Relaxed structures: Ca3N2

In Ca3N2, every N atom was replaced by P or As. Each began in the structure of Ca3N2, and the atoms and the lattice relaxed within its symmetry.

Ca3N2 (P63/mmc), relaxed in HSE06 (VASP):
{"group": "P6_3/mmc", "cell": {"a": 3.985, "c": 13.854}, "sites": [["Ca", "2b", 0, 0, 0.25], ["Ca", "4f", "1/3", "2/3", 0.0792], ["N", "2a", 0, 0, 0], ["N", "2c", "1/3", "2/3", 0.25]]}

Ca3P2 (P63/mmc), unstable to distortion according to a learned potential, relaxed in HSE06 (VASP):
{"group": "P6_3/mmc", "cell": {"a": 4.731, "c": 15.864}, "sites": [["Ca", "2b", 0, 0, 0.25], ["Ca", "4f", "1/3", "2/3", 0.0764], ["P", "2a", 0, 0, 0], ["P", "2c", "1/3", "2/3", 0.25]]}

Ca3P2 (P63/mmc), unstable to distortion according to a learned potential, relaxed in PBEsol (VASP):
{"group": "P6_3/mmc", "cell": {"a": 4.691, "c": 15.672}, "sites": [["Ca", "2b", 0, 0, 0.25], ["Ca", "4f", "1/3", "2/3", 0.076], ["P", "2a", 0, 0, 0], ["P", "2c", "1/3", "2/3", 0.25]]}

Ca3P2 (P63/mmc), unstable to distortion according to a learned potential, relaxed in r2SCAN (VASP):
{"group": "P6_3/mmc", "cell": {"a": 4.738, "c": 15.828}, "sites": [["Ca", "2b", 0, 0, 0.25], ["Ca", "4f", "1/3", "2/3", 0.076], ["P", "2a", 0, 0, 0], ["P", "2c", "1/3", "2/3", 0.25]]}

Ca3As2 (P63/mmc), unstable to distortion according to a learned potential, relaxed in PBEsol (VASP):
{"group": "P6_3/mmc", "cell": {"a": 4.816, "c": 16.0}, "sites": [["As", "2a", 0, 0, 0], ["As", "2c", "1/3", "2/3", 0.25], ["Ca", "2b", 0, 0, 0.25], ["Ca", "4f", "1/3", "2/3", 0.0755]]}

Ca3As2 (P63/mmc), unstable to distortion according to a learned potential, relaxed in r2SCAN (VASP):
{"group": "P6_3/mmc", "cell": {"a": 4.856, "c": 16.161}, "sites": [["As", "2a", 0, 0, 0], ["As", "2c", "1/3", "2/3", 0.25], ["Ca", "2b", 0, 0, 0.25], ["Ca", "4f", "1/3", "2/3", 0.0757]]}
